Relaxed structures from a DFT study of Zn on Ga's site at the Ga core of the 90° Shockley partial in GaP (F-43m)

They can include metastable forms and reference structures, such as a clean host or a free molecule. Learned potentials proposed many of the starting structures, and made any amorphous part.

The defect in the dipole's cell (Ga287P288Zn, charge -1), relaxed in r2SCAN:
576
Lattice="18.8726 -18.9398 0.0166 21.1277 18.9398 -0.0294 0 0 15.4207" pbc="T T T"
P 19.642 -16.176 0.016
Ga 21.845 -15.375 0.023
P 15.067 -13.024 0.011
P 21.746 -13.011 0.016
Ga 17.297 -12.23 0.015
Ga 23.94 -12.18 0.011
P 10.554 -9.865 0.02
P 17.274 -9.861 0.012
P 23.918 -9.831 0.009
Ga 19.505 -9.073 0.013
P 19.546 -6.708 0.012
P 26.159 -6.7 0.011
Ga 8.278 -5.87 0.021
Ga 15.096 -5.923 0.005
Ga 21.777 -5.909 0.013
Ga 28.38 -5.945 0.029
P 15.223 -3.555 0.003
P 28.441 -3.586 0.026
P 8.207 -3.5 0.022
P 21.902 -3.545 0.013
Ga 3.668 -2.752 0.019
Ga 17.497 -2.769 0.008
Ga 24.141 -2.747 0.017
P 17.82 -0.414 0.011
Ga 1.067 0.4 0.02
Ga 20.07 0.402 0.014
Ga 13.813 0.629 0.018
P 34.072 2.698 -0.014
P 7.341 2.786 -0.002
P 20.325 2.759 0.005
Ga 36.292 3.548 -0.015
Ga 15.979 3.6 -0.003
Ga 22.577 3.561 0.01
P 16.046 5.939 0.003
P 22.678 5.923 0.005
P 29.423 5.871 0.013
Ga 18.265 6.715 -0.001
Ga 24.925 6.704 0.011
Ga 31.672 6.677 -0.005
P 11.664 9.064 -0.001
P 18.287 9.068 0
P 24.956 9.074 0.002
Ga 13.884 9.797 0.008
Ga 20.5 9.867 -0.005
Ga 27.195 9.867 0.009
P 13.869 12.127 0.026
P 20.466 12.227 -0.013
P 27.175 12.242 -0.004
Ga 16.053 12.949 -0.022
Ga 22.681 13.023 -0.012
P 22.578 15.383 -0.021
P 3.325 -0.397 0.08
Ga 7.744 0.417 0.07
Ga 29.415 3.481 0.056
Ga 30.674 -2.905 0.171
P 31.268 -0.608 0.585
P 33.315 -0.605 1.608
Zn 10.639 0.633 1.718
P 11.742 -3.456 1.815
P 16.315 -16.179 1.934
Ga 18.53 -15.376 1.943
P 18.424 -13.016 1.94
P 25.037 -12.971 1.925
Ga 13.902 -12.269 1.94
Ga 20.64 -12.222 1.942
P 13.906 -9.878 1.936
P 20.614 -9.861 1.938
P 27.209 -9.835 1.926
Ga 16.149 -9.081 1.942
Ga 22.828 -9.056 1.94
Ga 29.427 -9.11 1.94
P 16.195 -6.704 1.945
P 22.866 -6.699 1.939
P 9.443 -6.645 1.945
Ga 18.445 -5.921 1.94
Ga 25.085 -5.906 1.94
Ga 11.699 -5.843 1.888
P 18.574 -3.553 1.944
P 25.193 -3.55 1.943
Ga 33.746 -2.921 1.902
Ga 14.066 -2.758 1.895
Ga 20.831 -2.749 1.941
P 21.157 -0.397 1.928
P 27.715 -0.429 1.937
Ga 16.764 0.404 1.929
Ga 23.448 0.399 1.913
Ga 37.757 0.4 1.897
P 4.077 2.768 1.931
P 17.005 2.758 1.926
P 23.695 2.758 1.924
P 10.477 2.916 1.886
Ga 32.813 3.411 1.914
Ga 25.986 3.509 1.943
Ga 6.242 3.621 1.907
Ga 19.241 3.556 1.928
P 32.787 5.826 1.912
P 19.346 5.916 1.927
P 26.05 5.891 1.929
P 12.747 5.984 1.927
Ga 14.963 6.714 1.939
Ga 21.575 6.716 1.93
Ga 8.354 6.772 1.889
P 14.979 9.053 1.945
P 21.61 9.08 1.924
P 28.329 9.059 1.935
Ga 17.181 9.847 1.928
Ga 23.839 9.875 1.926
P 17.147 12.199 1.921
P 23.816 12.243 1.919
Ga 19.344 13.005 1.914
Ga 26.047 13.049 1.925
P 19.238 15.361 1.899
Ga 21.429 16.169 1.902
P 21.12 18.53 1.904
Ga 9.434 -9.044 1.954
P 29.423 -6.78 1.953
Ga 31.645 -6.1 1.986
P 4.842 -3.521 1.953
Ga 27.422 -2.783 1.967
Ga 7.077 -2.675 1.986
P 14.485 -0.4 1.957
Ga 4.487 0.415 1.982
P 30.473 2.666 2.006
Ga 12.659 3.653 1.959
Ga 28.309 6.663 1.959
P 31.62 -3.801 2.074
P 6.801 -0.31 2.103
Ga 29.909 0.35 2.227
P 11.28 -0.396 3.675
Ga 34.251 0.335 3.7
P 12.808 -6.65 3.844
Ga 10.732 -2.689 3.814
P 36.608 -0.414 3.763
Ga 1.085 0.402 3.84
P 34.02 2.702 3.823
P 13.726 2.771 3.842
P 20.328 2.757 3.848
Ga 36.265 3.522 3.822
Ga 9.44 3.73 3.826
P 22.686 5.921 3.85
P 9.445 6.051 3.826
P 24.971 9.086 3.848
P 20.458 12.218 3.842
P 27.215 12.283 3.849
Ga 22.671 13.014 3.842
P 22.56 15.373 3.832
Ga 18.122 16.179 3.817
P 19.649 -16.175 3.867
Ga 21.851 -15.373 3.876
P 15.056 -13.045 3.862
P 21.746 -13.014 3.869
Ga 17.288 -12.243 3.865
Ga 23.947 -12.209 3.866
P 10.554 -9.882 3.874
P 17.274 -9.874 3.864
P 23.916 -9.854 3.865
Ga 19.504 -9.078 3.864
Ga 26.122 -9.062 3.86
Ga 12.786 -9.046 3.858
P 19.552 -6.714 3.862
P 26.14 -6.721 3.868
Ga 28.354 -5.97 3.878
Ga 15.07 -5.886 3.864
Ga 21.78 -5.907 3.865
Ga 8.331 -5.789 3.881
P 28.386 -3.641 3.903
P 34.837 -3.61 3.86
P 15.159 -3.506 3.866
P 21.911 -3.549 3.862
P 8.349 -3.375 3.89
Ga 3.641 -2.761 3.867
Ga 17.455 -2.753 3.858
Ga 24.149 -2.744 3.879
P 3.324 -0.4 3.861
P 17.764 -0.397 3.884
P 24.464 -0.397 3.864
Ga 13.456 0.416 3.923
Ga 20.045 0.401 3.85
P 27.074 2.714 3.891
P 7.268 2.902 3.866
Ga 15.94 3.551 3.862
Ga 22.584 3.553 3.851
P 29.422 5.842 3.905
P 16.036 5.906 3.861
Ga 18.252 6.698 3.856
Ga 24.933 6.708 3.852
Ga 31.67 6.654 3.852
Ga 11.66 6.763 3.855
P 11.663 9.093 3.858
P 18.281 9.054 3.851
Ga 13.885 9.815 3.882
Ga 20.493 9.858 3.851
Ga 27.214 9.891 3.857
P 13.868 12.142 3.908
Ga 16.043 12.978 3.852
Ga 30.57 -2.872 3.975
P 31 -0.629 3.963
Ga 26.749 0.342 3.966
Ga 29.392 3.439 3.958
Ga 7.736 0.6 4.139
Ga 9.931 0.589 5.267
P 33.499 -0.45 5.749
Ga 37.734 0.388 5.699
P 10.502 2.847 5.706
P 19.237 15.372 5.75
P 21.137 18.541 5.739
P 16.292 -16.187 5.782
Ga 18.515 -15.388 5.791
P 18.416 -13.024 5.794
P 25.031 -12.965 5.81
Ga 13.926 -12.244 5.789
Ga 20.634 -12.229 5.796
P 13.917 -9.864 5.781
P 20.608 -9.866 5.793
P 27.214 -9.825 5.791
Ga 16.156 -9.075 5.786
Ga 22.822 -9.058 5.79
Ga 29.432 -9.085 5.801
Ga 9.433 -9.049 5.801
P 29.432 -6.752 5.809
P 9.444 -6.651 5.804
P 16.2 -6.704 5.778
P 22.86 -6.703 5.793
Ga 31.64 -6.012 5.85
Ga 18.445 -5.921 5.783
Ga 25.078 -5.906 5.795
Ga 11.701 -5.847 5.796
P 4.801 -3.558 5.789
P 18.57 -3.558 5.774
P 25.189 -3.56 5.806
P 11.754 -3.458 5.806
Ga 20.821 -2.754 5.779
Ga 33.744 -2.801 5.785
Ga 7.015 -2.703 5.797
Ga 14.066 -2.692 5.824
Ga 27.392 -2.703 5.813
P 21.117 -0.4 5.77
P 27.924 -0.445 5.819
Ga 4.293 0.402 5.832
Ga 16.666 0.4 5.831
Ga 23.364 0.406 5.768
P 4.055 2.77 5.796
P 17.014 2.751 5.783
P 23.669 2.764 5.784
Ga 19.245 3.546 5.778
Ga 25.948 3.545 5.793
Ga 32.877 3.482 5.792
Ga 6.225 3.626 5.809
Ga 12.7 3.6 5.773
P 12.743 5.948 5.768
P 19.351 5.909 5.78
P 26.033 5.916 5.788
P 32.824 5.87 5.778
Ga 14.957 6.703 5.791
Ga 21.578 6.706 5.778
Ga 28.293 6.68 5.81
Ga 8.353 6.778 5.765
P 14.978 9.045 5.804
P 21.608 9.069 5.776
P 28.324 9.069 5.79
Ga 17.184 9.838 5.778
Ga 23.835 9.859 5.776
P 17.154 12.187 5.769
P 23.802 12.224 5.768
Ga 19.345 13.012 5.767
Ga 26.028 13.022 5.77
Ga 21.431 16.178 5.758
P 31.614 -3.685 5.904
P 6.48 -0.384 5.875
P 14.377 -0.335 5.932
P 30.636 2.643 5.889
Ga 31.18 0.304 6.058
P 9.767 -0.38 7.435
Ga 10.395 -2.677 7.634
Ga 26.68 0.349 7.585
Ga 34.581 0.37 7.598
Ga 9.477 3.649 7.647
P 19.634 -16.178 7.724
Ga 21.833 -15.374 7.732
P 15.067 -13.022 7.721
P 21.741 -13.011 7.726
Ga 17.297 -12.23 7.722
Ga 23.933 -12.177 7.723
P 10.55 -9.879 7.73
P 17.272 -9.863 7.717
P 23.916 -9.828 7.721
Ga 12.793 -9.075 7.713
Ga 19.502 -9.074 7.719
Ga 26.128 -9.041 7.714
P 12.839 -6.694 7.698
P 19.54 -6.711 7.716
P 26.156 -6.696 7.722
Ga 8.261 -5.886 7.73
Ga 15.095 -5.916 7.71
Ga 21.768 -5.911 7.716
Ga 28.375 -5.937 7.734
P 15.223 -3.552 7.701
P 21.881 -3.551 7.715
P 28.432 -3.588 7.738
P 34.845 -3.647 7.691
P 8.172 -3.523 7.733
Ga 3.658 -2.755 7.729
Ga 17.492 -2.766 7.708
Ga 24.111 -2.743 7.708
P 17.828 -0.415 7.696
P 24.404 -0.395 7.704
P 36.785 -0.423 7.686
Ga 1.062 0.398 7.731
Ga 20.059 0.402 7.694
P 27.05 2.714 7.712
P 34.075 2.705 7.71
P 7.323 2.782 7.71
P 20.329 2.758 7.708
P 13.807 2.89 7.705
Ga 15.999 3.612 7.709
Ga 22.576 3.558 7.71
Ga 36.294 3.553 7.696
P 29.414 5.832 7.732
P 22.678 5.921 7.711
P 9.451 5.988 7.673
P 16.071 5.95 7.714
Ga 11.661 6.734 7.692
Ga 18.278 6.725 7.708
Ga 24.921 6.703 7.717
Ga 31.658 6.659 7.701
P 11.663 9.068 7.699
P 18.296 9.075 7.707
P 24.951 9.071 7.71
Ga 13.876 9.825 7.729
Ga 20.506 9.87 7.703
Ga 27.19 9.857 7.717
P 20.467 12.228 7.695
P 27.163 12.229 7.705
Ga 16.052 12.952 7.696
Ga 22.68 13.021 7.697
P 22.572 15.38 7.687
Ga 18.133 16.149 7.689
P 3.309 -0.4 7.792
Ga 7.569 0.396 7.79
Ga 29.371 3.422 7.766
P 13.855 12.164 7.761
Ga 30.652 -2.895 7.893
Ga 13.369 0.592 7.925
P 31.224 -0.604 8.387
Ga 11.155 0.599 9.02
P 33.298 -0.6 9.323
P 11.77 -3.438 9.508
P 16.325 -16.175 9.644
P 25.033 -12.974 9.635
Ga 13.901 -12.272 9.649
P 13.904 -9.883 9.646
P 20.608 -9.861 9.647
P 27.21 -9.842 9.632
Ga 16.148 -9.086 9.647
Ga 22.821 -9.058 9.649
Ga 29.434 -9.123 9.641
P 29.43 -6.796 9.647
P 16.194 -6.712 9.646
P 22.852 -6.703 9.646
Ga 18.44 -5.926 9.646
Ga 25.07 -5.915 9.644
Ga 11.707 -5.83 9.589
P 18.565 -3.56 9.647
P 25.156 -3.559 9.64
Ga 33.746 -2.914 9.62
Ga 20.813 -2.753 9.643
Ga 14.117 -2.711 9.604
P 14.641 -0.393 9.645
P 21.099 -0.396 9.639
P 27.626 -0.44 9.588
Ga 16.834 0.395 9.642
Ga 23.342 0.414 9.619
Ga 37.798 0.409 9.616
P 4.064 2.765 9.641
P 10.543 2.843 9.551
P 17.04 2.756 9.632
P 23.672 2.766 9.644
Ga 32.819 3.416 9.626
Ga 25.961 3.531 9.643
Ga 6.228 3.618 9.612
Ga 19.256 3.557 9.638
Ga 12.703 3.686 9.6
P 32.78 5.825 9.624
P 19.358 5.917 9.636
P 26.039 5.905 9.647
P 12.758 6.009 9.634
Ga 14.976 6.723 9.637
Ga 21.58 6.717 9.638
Ga 8.353 6.765 9.592
P 21.613 9.08 9.633
P 28.33 9.058 9.644
Ga 17.19 9.847 9.637
Ga 23.839 9.875 9.636
P 17.156 12.196 9.631
P 23.813 12.24 9.629
Ga 19.352 13.002 9.626
Ga 26.041 13.043 9.634
P 19.25 15.358 9.613
Ga 21.44 16.168 9.618
P 21.149 18.531 9.636
Ga 18.537 -15.373 9.655
P 18.424 -13.014 9.65
Ga 20.639 -12.222 9.653
Ga 9.435 -9.041 9.66
P 9.449 -6.641 9.651
Ga 31.63 -6.051 9.732
P 4.829 -3.53 9.663
Ga 27.377 -2.8 9.651
Ga 7.058 -2.687 9.699
Ga 4.447 0.41 9.708
P 30.468 2.635 9.747
Ga 28.304 6.66 9.662
P 14.986 9.06 9.65
P 31.588 -3.721 9.845
P 6.729 -0.332 9.839
Ga 29.812 0.336 10.017
P 11.328 -0.348 11.236
Ga 34.309 0.376 11.372
P 12.812 -6.649 11.546
Ga 10.757 -2.649 11.485
P 36.617 -0.415 11.459
Ga 13.53 0.407 11.523
Ga 26.593 0.375 11.497
P 34.047 2.727 11.528
P 13.741 2.774 11.513
Ga 15.952 3.55 11.546
Ga 36.292 3.541 11.531
Ga 9.454 3.686 11.481
P 9.454 6.018 11.511
P 22.569 15.373 11.547
Ga 18.131 16.169 11.525
P 19.652 -16.176 11.583
Ga 21.854 -15.376 11.59
P 15.063 -13.033 11.572
P 21.742 -13.018 11.581
Ga 17.295 -12.237 11.575
Ga 23.942 -12.219 11.576
P 10.553 -9.875 11.583
P 17.274 -9.87 11.574
P 23.903 -9.868 11.574
Ga 19.503 -9.078 11.575
Ga 26.109 -9.092 11.564
Ga 12.787 -9.044 11.565
P 26.111 -6.757 11.571
P 19.544 -6.715 11.573
Ga 28.335 -6.077 11.574
Ga 15.08 -5.901 11.569
Ga 21.77 -5.912 11.573
Ga 8.34 -5.779 11.584
P 28.318 -3.761 11.565
P 21.887 -3.552 11.571
P 34.848 -3.621 11.561
P 15.183 -3.529 11.566
P 8.366 -3.362 11.59
Ga 3.649 -2.762 11.585
Ga 17.474 -2.761 11.574
Ga 24.116 -2.756 11.568
P 3.341 -0.4 11.613
P 17.838 -0.41 11.594
P 24.37 -0.399 11.563
Ga 1.105 0.405 11.576
Ga 20.077 0.406 11.589
P 27.058 2.716 11.594
P 20.332 2.764 11.571
P 7.272 2.888 11.559
Ga 22.579 3.567 11.569
P 16.045 5.903 11.561
P 22.686 5.933 11.567
P 29.416 5.85 11.617
Ga 18.259 6.697 11.561
Ga 24.931 6.722 11.568
Ga 31.669 6.664 11.56
Ga 11.66 6.761 11.556
P 11.661 9.09 11.568
P 18.287 9.052 11.56
P 24.972 9.096 11.563
Ga 13.886 9.805 11.584
Ga 20.498 9.857 11.561
Ga 27.216 9.9 11.563
P 13.875 12.134 11.614
P 20.465 12.216 11.554
P 27.222 12.291 11.556
Ga 16.053 12.965 11.56
Ga 22.677 13.013 11.555
Ga 29.394 3.453 11.671
Ga 30.444 -2.926 11.771
Ga 7.742 0.584 11.821
P 29.867 -0.619 12.3
Ga 9.976 0.615 12.865
P 27.819 -0.596 13.258
P 33.455 -0.468 13.338
Ga 37.732 0.395 13.41
P 10.489 2.864 13.399
Ga 12.677 3.606 13.406
P 16.3 -16.182 13.493
Ga 18.523 -15.385 13.506
P 18.416 -13.022 13.507
P 25.036 -12.971 13.516
Ga 13.939 -12.228 13.501
Ga 20.634 -12.231 13.509
P 13.922 -9.851 13.492
P 20.603 -9.869 13.505
P 27.214 -9.839 13.492
Ga 16.163 -9.072 13.5
Ga 22.816 -9.07 13.501
Ga 29.433 -9.105 13.517
Ga 9.436 -9.04 13.51
P 29.429 -6.773 13.523
P 16.204 -6.703 13.493
P 22.845 -6.715 13.502
P 9.449 -6.64 13.51
Ga 31.641 -6.048 13.55
Ga 18.45 -5.922 13.501
Ga 25.063 -5.945 13.502
Ga 11.706 -5.839 13.492
P 18.578 -3.559 13.497
P 25.134 -3.594 13.504
P 4.821 -3.549 13.502
P 11.76 -3.446 13.491
Ga 27.352 -2.903 13.485
Ga 14.082 -2.762 13.519
Ga 20.83 -2.753 13.504
Ga 33.737 -2.831 13.47
Ga 7.043 -2.701 13.507
P 14.478 -0.402 13.505
P 21.136 -0.398 13.514
Ga 16.77 0.405 13.507
Ga 23.375 0.418 13.509
P 4.073 2.771 13.507
P 17.007 2.759 13.491
P 23.668 2.772 13.502
Ga 25.942 3.549 13.497
Ga 32.914 3.526 13.498
Ga 6.245 3.622 13.51
Ga 19.246 3.554 13.496
P 12.742 5.95 13.473
P 19.349 5.914 13.494
P 26.036 5.92 13.499
P 32.837 5.9 13.484
Ga 14.959 6.693 13.484
Ga 21.577 6.712 13.495
Ga 28.291 6.699 13.517
Ga 8.36 6.763 13.453
P 14.983 9.031 13.502
P 21.61 9.074 13.49
P 28.325 9.083 13.498
Ga 17.187 9.831 13.485
Ga 23.839 9.866 13.491
P 17.161 12.18 13.478
P 23.81 12.231 13.483
Ga 19.351 13.008 13.476
Ga 26.039 13.029 13.481
P 19.244 15.37 13.458
Ga 21.437 16.177 13.469
P 21.131 18.54 13.452
P 31.612 -3.714 13.608
P 6.565 -0.377 13.623
Ga 4.354 0.408 13.568
P 30.68 2.693 13.6
Ga 31.309 0.387 13.842
P 10.076 -0.311 15.114
Ga 10.435 -2.646 15.34
Ga 34.524 0.345 15.26
Ga 12.797 -9.065 15.424
Ga 26.132 -9.049 15.421
P 12.836 -6.683 15.407
P 34.843 -3.645 15.387
P 24.538 -0.4 15.369
P 36.746 -0.425 15.366
Ga 26.852 0.387 15.362
P 27.104 2.739 15.395
P 13.719 2.911 15.406
Ga 9.475 3.681 15.355
P 9.449 6.01 15.378
Ga 11.662 6.731 15.406
Ga 18.13 16.149 15.387
